Relaxed surfaces of Ba2CrS4 (I4/mmm)

Miller indices refer to the conventional cell with roughly a = 4.7 Å, c = 15.6 Å. A slab's termination, or an adsorbate's site, needn't be the most stable one. Unless it was free, the lattice is the bulk crystal's, which may come from another functional.

A (211) slab (16 Ba, 8 Cr and 32 S atoms), relaxed in r2SCAN with the first 22 atoms held:
56
Lattice="10.6162 0 0 4.3062 15.8616 0 0 0 24.0763" pbc="T T F"
S 2.264 3.286 10.676
S 9.725 11.217 10.676
Cr 2.264 0.827 11.004
S 7.572 0.827 11.004
S 4.417 8.757 11.004
Cr 9.725 8.757 11.004
S 9.724 6.298 11.331
S 6.569 14.229 11.331
Ba 9.719 3.181 11.743
Ba 6.564 11.112 11.743
S 4.41 0.964 12.038
S 11.871 8.895 12.038
Ba 6.563 6.679 12.333
Ba 14.024 14.609 12.333
S 6.558 3.561 12.746
S 3.403 11.492 12.746
S 1.249 1.102 13.073
Cr 6.557 1.102 13.073
Cr 3.402 9.033 13.073
S 8.71 9.033 13.073
S 3.401 6.574 13.4
S 10.862 14.504 13.4
S 4.601 9.338 7.66
S 12.719 15.028 7.926
S 8.266 2.977 8.411
Ba 5.496 14.4 8.382
Ba 8.637 6.246 8.465
S 3.44 0.41 8.871
S 10.833 8.266 8.866
Cr 8.727 1.031 9.186
S 5.495 6.012 9.173
Cr 5.516 8.231 9.198
S 13.174 13.578 9.367
Ba 12.724 10.479 9.57
Ba 5.221 2.842 9.741
S 7.571 8.846 9.689
S 10.797 0.935 9.752
Ba 2.275 6.376 10.407
Ba 9.73 14.313 10.435
Ba 10.855 11.408 13.642
Ba 3.389 3.483 13.669
Ba 11.061 7.017 14.336
S 5.485 8.925 14.322
S 8.709 1.012 14.388
Ba 7.863 15.242 14.505
S 7.414 12.143 14.707
Cr 10.765 1.628 14.878
S 10.785 3.848 14.902
Cr 7.554 8.828 14.89
S 5.448 1.594 15.209
S 12.842 9.454 15.205
Ba 7.644 3.613 15.611
S 8.017 6.883 15.667
Ba 4.48 11.321 15.695
S 7.866 10.694 16.149
S 1.062 0.519 16.416

A (211) slab with H added as an adsorbate (16 Ba, 8 Cr, 1 H and 32 S atoms, net moment 0.5 μB), relaxed in r2SCAN with the first 33 atoms held:
57
Lattice="10.6162 0 0 4.3062 15.8616 0 0 0 24.0763" pbc="T T F"
S 4.601 9.338 6.41
S 12.719 15.028 6.676
Ba 5.496 14.4 7.132
S 8.266 2.977 7.161
Ba 8.637 6.246 7.215
S 3.44 0.41 7.621
S 10.833 8.266 7.616
Cr 8.727 1.031 7.936
S 5.495 6.012 7.923
Cr 5.516 8.231 7.948
S 13.174 13.578 8.117
Ba 12.724 10.479 8.32
S 7.571 8.846 8.439
S 10.797 0.935 8.502
Ba 5.221 2.842 8.491
Ba 2.275 6.376 9.157
Ba 9.73 14.313 9.185
S 2.264 3.286 9.426
S 9.725 11.217 9.426
Cr 2.264 0.827 9.754
S 7.572 0.827 9.754
S 4.417 8.757 9.754
Cr 9.725 8.757 9.754
S 9.724 6.298 10.081
S 6.569 14.229 10.081
Ba 9.719 3.181 10.493
Ba 6.564 11.112 10.493
S 4.41 0.964 10.788
S 11.871 8.895 10.788
Ba 6.563 6.679 11.083
Ba 14.024 14.609 11.083
S 6.558 3.561 11.496
S 3.403 11.492 11.496
S 1.178 0.921 11.915
Cr 3.227 8.941 12.028
Cr 6.445 1.154 12.059
S 3.295 6.522 12.143
S 8.735 9.243 12.147
S 10.794 14.569 12.197
Ba 3.343 3.481 12.422
Ba 10.958 11.452 12.373
H 6.305 13.249 12.417
S 5.506 9.003 12.85
Ba 10.897 7.036 13.082
S 8.68 0.953 13.294
S 6.904 12.468 13.355
Ba 7.866 15.324 13.368
S 10.734 3.86 13.517
Cr 10.722 1.666 13.656
Cr 7.403 8.717 13.858
S 12.721 9.387 14.048
S 5.383 1.704 14.101
S 7.809 6.643 14.206
Ba 7.642 3.616 14.432
Ba 4.519 11.092 14.659
S 1.113 0.889 15.3
S 7.429 9.922 15.551

A (211) slab (16 Ba, 8 Cr and 32 S atoms), relaxed in r2SCAN with the first 33 atoms held:
56
Lattice="10.6162 0 0 4.3062 15.8616 0 0 0 24.0763" pbc="T T F"
S 4.601 9.338 6.41
S 12.719 15.028 6.676
Ba 5.496 14.4 7.132
S 8.266 2.977 7.161
Ba 8.637 6.246 7.215
S 3.44 0.41 7.621
S 10.833 8.266 7.616
Cr 8.727 1.031 7.936
S 5.495 6.012 7.923
Cr 5.516 8.231 7.948
S 13.174 13.578 8.117
Ba 12.724 10.479 8.32
S 7.571 8.846 8.439
S 10.797 0.935 8.502
Ba 5.221 2.842 8.491
Ba 2.275 6.376 9.157
Ba 9.73 14.313 9.185
S 2.264 3.286 9.426
S 9.725 11.217 9.426
Cr 2.264 0.827 9.754
S 7.572 0.827 9.754
S 4.417 8.757 9.754
Cr 9.725 8.757 9.754
S 9.724 6.298 10.081
S 6.569 14.229 10.081
Ba 9.719 3.181 10.493
Ba 6.564 11.112 10.493
S 4.41 0.964 10.788
S 11.871 8.895 10.788
Ba 6.563 6.679 11.083
Ba 14.024 14.609 11.083
S 6.558 3.561 11.496
S 3.403 11.492 11.496
S 1.151 0.945 11.896
Cr 3.225 8.924 12.001
S 8.7 9.177 12.001
Cr 6.438 1.127 12.071
S 3.287 6.504 12.138
S 10.773 14.537 12.19
Ba 3.311 3.446 12.425
Ba 10.891 11.45 12.376
Ba 10.933 7.007 13.083
S 5.4 8.862 13.094
S 8.643 0.975 13.276
Ba 7.805 15.23 13.29
S 10.719 3.861 13.582
S 7.301 12.155 13.559
Cr 10.708 1.645 13.683
Cr 7.436 8.837 13.738
S 12.713 9.414 14.036
S 5.328 1.649 14.087
Ba 7.595 3.646 14.389
S 7.951 6.892 14.479
Ba 4.401 11.29 14.458
S 7.648 10.7 15.022
S 1.089 0.703 15.268
